Relaxed structures: amorphous Si73Na20Zr7 oxide

A learned potential made each cell by melting and quenching, and DFT then relaxed it at 0 K.

A cell of the glass, with its volume free (Na8O64Si28Zr2), relaxed in r2SCAN+rVV10:
102
Lattice="11.0605 0 0 0 11.0605 0 0 0 11.0605" pbc="T T T"
O 7.556 4.872 0.062
O 5.476 10.499 0.191
O 10.135 0.198 0.25
O 3.909 2.998 0.318
Si 9.007 4.166 0.329
O 8.132 7.385 0.292
Si 2.7 4.083 0.386
O 1.034 7.365 0.749
Si 0.576 0.322 0.818
Si 2.104 8.598 0.779
O 10.078 5.224 0.953
O 1.232 9.938 1.105
O 8.251 9.709 1.18
O 6.606 1.575 1.256
O 8.814 2.925 1.395
Na 4.744 6.511 1.668
Si 7.854 8.19 1.677
O 3.419 8.506 1.727
O 2.117 4.116 1.899
Zr 4.992 9.806 1.944
O 0.44 1.254 2.122
O 6.297 8.101 2.054
Zr 10.789 6.907 2.235
Si 7.642 2.2 2.375
O 3.695 0.199 2.453
Na 10.726 3.555 2.548
O 8.967 7.619 2.693
O 8.222 0.822 3.154
O 3.308 6.085 3.214
Si 2.133 5.059 3.303
O 0.559 5.515 3.336
O 0.757 8.308 3.33
O 7.052 3.194 3.443
O 6.11 10.271 3.553
Si 0.379 1.196 3.77
Si 3.19 0.452 3.949
O 1.942 1.447 4.163
Si 7.423 10.915 4.204
O 0.069 10.725 4.285
O 10.471 2.242 4.414
Na 3.713 7.853 4.431
Si 1.046 9.438 4.416
O 2.621 9.998 4.451
O 4.374 1.19 4.769
Na 5.22 3.647 4.758
O 2.241 4.289 4.778
O 8.304 9.71 4.933
Na 8.44 2.806 5.323
O 6.962 0.782 5.468
O 4.079 5.643 5.943
O 0.783 8.802 5.886
Si 5.411 1.05 6.017
Si 2.535 5.07 6.169
O 5.131 7.984 6.426
Si 8.388 9.091 6.426
O 1.592 6.382 6.458
O 8.545 7.467 6.527
Na 10.633 1.019 6.576
O 4.917 10.669 6.649
O 5.527 2.355 6.87
O 6.526 5.788 6.868
Si 5.044 6.433 6.965
Si 1.27 7.839 7.069
O 9.624 9.811 7.208
Si 5.509 9.34 7.297
O 9.028 4.993 7.442
Si 8.007 6.213 7.43
O 7.109 9.46 7.362
O 9.232 2.423 7.524
O 2.562 4.146 7.456
O 2.6 8.475 7.716
Na 7.286 1.708 8.201
O 1.062 1.803 8.21
O 0.26 4.144 8.226
O 0.097 7.898 8.243
Si 9.755 3.721 8.253
O 4.338 6.396 8.428
Si 1.715 3.313 8.612
Si 10.421 9.351 8.552
O 4.877 9.132 8.769
O 0.453 10.484 8.812
O 2.947 10.856 8.865
O 3.18 2.416 8.994
O 7.777 6.63 8.974
Si 3.271 9.281 8.963
Si 1.571 0.587 9.151
O 5.163 4.184 9.443
O 5.654 1.653 9.837
Si 4.476 2.753 9.846
Si 4.61 5.648 9.835
O 9.411 9.258 9.808
O 9.416 3.706 9.881
Na 0.325 5.901 10.013
O 7.766 0.278 10.236
O 1.608 3.901 10.246
O 2.714 8.652 10.322
Si 7.318 6.34 10.489
O 5.712 6.55 10.611
O 1.454 1.014 10.713
Si 8.888 10.357 10.905
Si 6.369 0.738 10.968
O 3.416 5.529 10.952

A cell of the glass, with its volume free (Na6O63Si27Zr3), relaxed in r2SCAN+rVV10:
99
Lattice="11.193 0 0 0 11.193 0 0 0 11.193" pbc="T T T"
Zr 4.479 1.237 0.12
O 6.385 0.276 0.335
Si 0.727 6.309 0.549
O 5.48 6.34 0.546
O 0.455 4.765 0.739
O 10.511 7.12 0.729
Si 6.646 9.934 0.695
O 8.314 9.695 0.822
Si 6.727 5.412 0.902
O 8.086 6.293 0.903
O 3.698 8.201 1.067
Na 7.502 2.172 1.282
O 3.222 0.325 1.521
O 5.119 2.427 1.723
O 1.677 6.701 1.835
Si 9.352 6.681 1.817
O 1.791 2.643 1.851
O 6.011 9.594 2.147
O 10.7 10.03 2.13
Si 2.762 7.806 2.315
Si 9.115 9.585 2.276
O 6.541 4.829 2.379
Si 2.441 1.321 2.512
O 9.107 8.017 2.676
O 9.028 2.874 2.782
O 9.79 5.496 2.836
O 1.957 9.129 2.77
Na 1.036 4.494 2.949
Si 0.759 10.111 3.177
O 1.23 0.473 3.264
Si 5.084 2.135 3.304
O 8.457 10.523 3.398
O 3.539 7.131 3.554
O 6.117 0.981 3.714
O 3.503 1.781 3.716
Si 9.261 4.153 3.658
Na 9.875 1.121 3.836
Zr 6.43 10.196 3.927
Si 6.411 4.7 3.986
O 5.486 3.404 4.251
O 6.921 8.236 4.395
O 7.944 4.62 4.541
O 5.617 5.929 4.65
O 10.563 3.841 4.694
O 0.232 9.77 4.672
Si 4.172 6.562 4.934
O 4.678 10.189 4.965
O 3.235 5.393 5.564
O 9.37 7.847 5.569
Si 7.756 8.061 5.709
Na 3.473 1.087 5.858
O 4.196 7.758 6.015
O 11.152 5.953 6.07
Si 4.002 9.352 6.139
O 2.443 9.834 6.123
Si 11.092 4.342 6.161
Si 0.837 9.744 6.184
O 1.427 3.856 6.489
O 7.514 9.529 6.475
Si 10.44 7.273 6.642
O 7.309 6.899 6.777
Si 2.776 4.683 6.948
O 0.399 8.368 6.907
O 0.287 11.021 6.991
O 10.094 3.825 7.301
O 3.866 3.606 7.494
O 4.617 9.823 7.545
O 4.949 1.292 7.678
O 9.658 6.926 8.035
O 2.497 5.814 8.081
Si 7.795 9.798 8.065
Si 8.026 6.939 8.232
O 6.438 3.605 8.268
O 9.327 10.181 8.254
O 10.029 1.431 8.367
Si 5.005 2.806 8.366
Si 10.653 11.136 8.426
Si 5.14 11.03 8.48
O 6.761 10.876 8.634
Si 10.134 2.991 8.709
O 7.677 8.383 8.887
O 7.562 5.764 9.182
O 0.263 3.299 9.535
O 8.781 3.4 9.508
Si 7.381 4.182 9.47
Si 2.731 6.13 9.669
O 0.217 10.606 9.689
O 3.954 7.21 9.843
O 4.331 10.961 9.837
O 4.893 2.631 9.935
O 1.386 6.833 10.338
Na 10.04 8.873 10.283
O 2.934 4.742 10.454
O 2.569 1.668 10.583
Na 2.158 10.602 10.606
O 5.913 8.822 10.916
Zr 1.633 3.281 10.994
O 6.883 4.177 11.036
Si 4.793 7.68 11.168

A cell of the glass, with its volume free (Na8O62Si27Zr2), relaxed in r2SCAN+rVV10:
99
Lattice="11.254 0 0 0 11.254 0 0 0 11.254" pbc="T T T"
O 2.546 7.683 0.198
Na 3.721 4.165 0.3
Si 8.887 9.007 0.439
O 9.152 7.374 0.464
O 4.898 8.706 0.624
Si 10.525 6.505 0.727
Si 5.988 9.944 0.722
Si 9.753 3.666 1.009
O 6.089 1.906 1.337
Si 0.971 2.086 1.419
O 8.24 3.466 1.624
O 10.072 5.206 1.564
O 0.281 7.384 1.622
Si 1.815 7.855 1.65
O 10.766 2.647 1.801
Na 7.803 5.81 1.847
O 9.166 9.594 1.897
O 1.249 0.626 1.992
O 2.126 3.062 2.076
O 1.784 9.377 2.113
O 6.128 10.387 2.218
Si 7.328 2.326 2.325
O 2.699 6.904 2.593
O 8.251 1.137 2.91
Na 4.772 0.753 2.976
Si 1.271 10.623 3.005
O 6.501 3.052 3.524
O 6.766 6.61 3.47
Zr 9.062 10.692 3.529
O 3.485 4.613 3.604
Na 5.839 8.738 3.591
Si 2.44 3.368 3.658
O 11.097 10.536 3.723
Si 3.116 6.174 3.965
O 2.539 10.83 4.019
O 3.066 2.049 4.358
O 1.136 3.864 4.449
O 4.414 6.886 4.54
O 7.61 9.692 4.585
Si 5.957 6.352 4.782
O 1.907 6.255 5.026
Si 6.621 3.419 5.1
Si 2.758 0.662 5.223
O 5.955 4.85 5.395
O 8.163 3.436 5.559
Si 1.056 4.995 5.624
O 10.778 5.503 5.775
O 9.288 10.961 5.788
O 4.194 0.264 5.877
O 5.873 2.246 5.875
O 10.605 2.445 5.885
O 6.307 7.433 5.968
Si 7.869 10.207 6.098
O 1.519 0.613 6.207
Si 9.262 2.914 6.624
Si 5.442 0.951 6.698
O 6.666 11.132 6.673
Zr 10.872 0.718 6.935
O 8.537 6.494 6.883
O 1.731 4.522 7.006
Si 9.901 5.697 7.119
Si 7.339 7.515 7.181
O 7.933 9.032 7.252
O 8.931 1.677 7.599
O 3.897 3.325 7.588
O 9.527 4.204 7.65
O 4.255 5.764 7.94
O 5.04 1.199 8.225
Si 2.951 4.686 8.166
O 10.765 6.48 8.202
O 10.58 10.334 8.184
O 6.512 7.102 8.536
O 0.322 1.645 8.639
O 2.033 6.032 8.936
Si 4.968 6.777 8.929
Si 3.925 2.393 8.955
Na 4.071 10.521 9.106
Na 8.335 11.137 9.055
O 2.845 1.144 9.274
Na 8.307 3.056 9.344
Si 0.681 6.779 9.279
O 4.194 8.235 9.305
Na 0.282 3.827 9.378
O 0.728 8.386 9.434
O 2.836 3.744 9.557
Si 11.162 9.776 9.562
Si 1.312 1.117 9.776
O 0.979 10.83 10.204
O 7.44 1.383 10.365
O 4.897 2.479 10.355
O 0.076 6.113 10.648
O 4.793 6.317 10.556
O 9.88 9.627 10.571
O 9.829 3.633 10.714
Si 4.054 7.772 10.902
Si 6.011 1.43 10.984
O 5.351 11.14 11.022
O 1.188 2.08 11.086
O 7.358 9.348 11.247

A cell of the glass, with its volume free (Na8O64Si27Zr3), relaxed in r2SCAN+rVV10:
102
Lattice="11.1634 0 0 0 11.1634 0 0 0 11.1634" pbc="T T T"
O 1.613 9.594 0.296
O 5.172 10.986 0.426
O 10.187 1.964 0.581
Si 4.709 4.438 0.62
O 4.943 6.032 0.622
O 9.7 7.875 0.676
O 6.155 3.734 0.8
O 10.78 4.523 0.968
O 1.866 2.278 1.144
O 2.992 7.567 1.194
O 5.48 8.53 1.195
O 7.48 10.249 1.245
Zr 8.941 0.448 1.254
Si 5.933 10.054 1.544
Si 4.553 7.266 1.647
O 7.69 6.323 1.664
O 3.8 3.857 1.813
Si 8.953 7.193 1.979
Si 2.95 2.464 2.258
O 3.782 1.091 2.629
O 8.045 1.75 2.561
Si 10.54 4.826 2.566
Na 1.666 9.555 2.595
O 10.038 10.67 2.621
O 10.165 6.364 2.722
O 8.645 8.399 3.02
O 5.522 10.48 3.071
O 9.446 3.859 3.201
O 4.683 6.859 3.16
O 0.829 4.688 3.295
Na 2.527 6.356 3.469
Na 6.668 5.766 3.71
Si 9.662 9.484 3.662
Si 8.343 2.78 3.761
O 2.57 2.862 3.815
Si 4.626 0.45 3.873
O 11.078 8.756 4.005
O 7.113 3.564 4.461
Si 1.485 3.796 4.491
O 2.328 8.246 4.629
O 5.252 1.623 4.773
Na 4.681 8.371 4.845
O 9.078 2.023 5.022
O 8.948 9.9 5.034
O 3.822 10.641 4.955
O 0.362 2.961 5.243
Si 0.867 8.236 5.227
O 2.22 4.85 5.503
O 0.445 6.72 5.74
O 10.918 0.454 5.932
Si 10.424 1.971 5.863
Zr 5.892 3.019 6.085
O 6.682 7.532 6.182
O 6.046 5.025 6.504
O 0.535 9.186 6.527
Si 1.437 5.785 6.611
Zr 8.166 8.97 6.557
O 6.539 10.156 6.609
Si 3.525 10.597 6.571
O 2.108 0.107 6.872
Si 0.605 10.729 6.977
O 6.852 1.639 7.228
O 3.603 9.074 7.175
Si 6.195 6.428 7.265
O 9.277 7.391 7.262
O 4.531 0.402 7.361
O 10.279 2.472 7.426
Si 6.122 0.202 7.538
O 2.398 6.706 7.5
O 4.429 3.23 7.636
O 0.687 4.741 7.602
O 9.236 4.728 7.854
Si 10.59 3.903 8.146
O 4.883 6.965 8.081
Si 3.47 7.746 8.132
O 8.874 10.099 8.103
Si 8.907 6.258 8.312
O 7.282 6.353 8.54
O 0.117 10.969 8.507
Na 8.612 1.282 8.707
O 6.368 11.003 9.129
Si 4.8 3.191 9.169
Si 10.043 10.136 9.223
O 6.402 3.589 9.381
O 10.661 8.692 9.52
O 10.921 3.568 9.715
O 3.065 8.088 9.664
O 9.679 6.345 9.752
O 4.686 1.722 9.898
O 4.022 4.141 10.297
Si 5.805 0.672 10.395
Si 10.56 7.47 10.544
O 9.572 10.938 10.516
Si 7.11 3.205 10.791
O 8.576 3.81 10.801
Na 6.906 6.919 10.831
O 7.166 1.552 10.88
O 0.939 7.015 10.851
Na 1.743 4.311 11.042
Si 2.15 8.178 11.045
Na 1.052 0.576 11.078
Si 10.114 3.418 11.145

A cell of the glass, with its volume free (Na6O63Si27Zr3), relaxed in r2SCAN+rVV10:
99
Lattice="11.1042 0 0 0 11.1042 0 0 0 11.1042" pbc="T T T"
O 8.741 4.744 0.049
O 6.872 7.14 0.26
Zr 6.512 5.042 0.547
O 0.517 7.41 0.468
Si 8.986 3.18 0.706
O 5.932 0.801 0.834
O 5.277 3.382 0.826
Si 1.639 8.569 0.825
O 3.153 8.005 1.016
Na 8.745 11.077 1.027
Zr 3.462 3.98 1.316
O 10.345 3.495 1.577
O 4.396 5.768 1.634
O 7.689 3.25 1.724
Si 6.952 7.46 1.826
O 0.165 0.978 1.862
O 1.815 3.034 1.968
Na 9.703 5.887 2.031
O 1.162 9.458 2.047
Si 4.091 7.282 2.15
O 8.163 8.484 2.221
Si 0.342 2.54 2.308
O 7.213 5.934 2.358
O 5.501 8.045 2.375
Zr 6.214 2.098 2.471
Si 0.392 10.712 2.695
O 9.995 10.194 3.015
O 7.257 0.414 3.109
O 4.37 3.049 3.153
O 3.158 7.237 3.464
Si 9.086 8.933 3.482
O 10.049 7.689 3.844
O 11.071 2.639 3.905
O 1.327 11.079 3.93
O 2.619 4.725 4.119
O 10.437 5.179 4.176
O 6.592 2.645 4.446
Si 3.549 3.399 4.517
Si 7.343 10.927 4.618
Si 2.608 6.296 4.656
O 8.125 9.487 4.658
O 2.727 2.066 4.871
Si 10.437 3.724 4.912
Si 10.615 6.631 4.987
O 1.138 6.803 5.062
Si 2.118 0.599 5.158
O 5.836 10.754 5.191
O 8.913 3.404 5.354
O 8.14 0.858 5.61
Si 7.644 2.408 5.623
O 3.271 10.642 5.581
O 4.368 3.896 5.835
O 3.65 6.402 5.889
O 1.02 0.757 6.312
O 0.168 3.819 6.307
O 9.792 6.678 6.312
Si 4.703 10.807 6.325
Na 7.994 5.336 6.498
Si 4.256 5.198 6.807
O 4.622 1.122 7.104
O 7.161 2.815 7.131
O 5.725 5.625 7.37
O 4.976 9.735 7.485
Si 1.054 1.103 7.873
Si 10.873 3.601 7.872
Na 9.165 8.107 7.88
O 3.216 5.002 8.006
O 7.688 9.725 8.088
O 2.397 1.959 8.232
O 10.834 1.996 8.169
O 9.431 4.194 8.25
Si 3.991 1.784 8.444
Si 6.228 9.395 8.526
Si 6.559 2.831 8.644
O 4.941 3.1 8.599
O 0.951 10.823 8.637
O 0.877 4.215 8.825
O 7.799 6.245 8.802
Si 6.146 6.305 8.837
O 5.745 7.849 8.771
Na 8.916 0.5 9.123
O 11.097 8.425 9.11
Si 2.215 4.988 9.251
O 6.698 1.365 9.368
O 7.303 3.958 9.525
Si 8.785 5.084 9.471
O 1.737 6.533 9.492
O 10.124 6.104 9.736
O 4.168 0.955 9.836
Na 3.774 8.508 9.802
Si 0.357 9.888 9.809
O 5.374 5.594 10.037
Si 0.26 7.06 9.952
O 5.806 10.076 9.983
Si 5.668 0.544 10.388
O 2.763 4.356 10.615
O 1.772 9.5 10.61
O 10.253 10.4 10.639
O 9.044 1.938 10.894
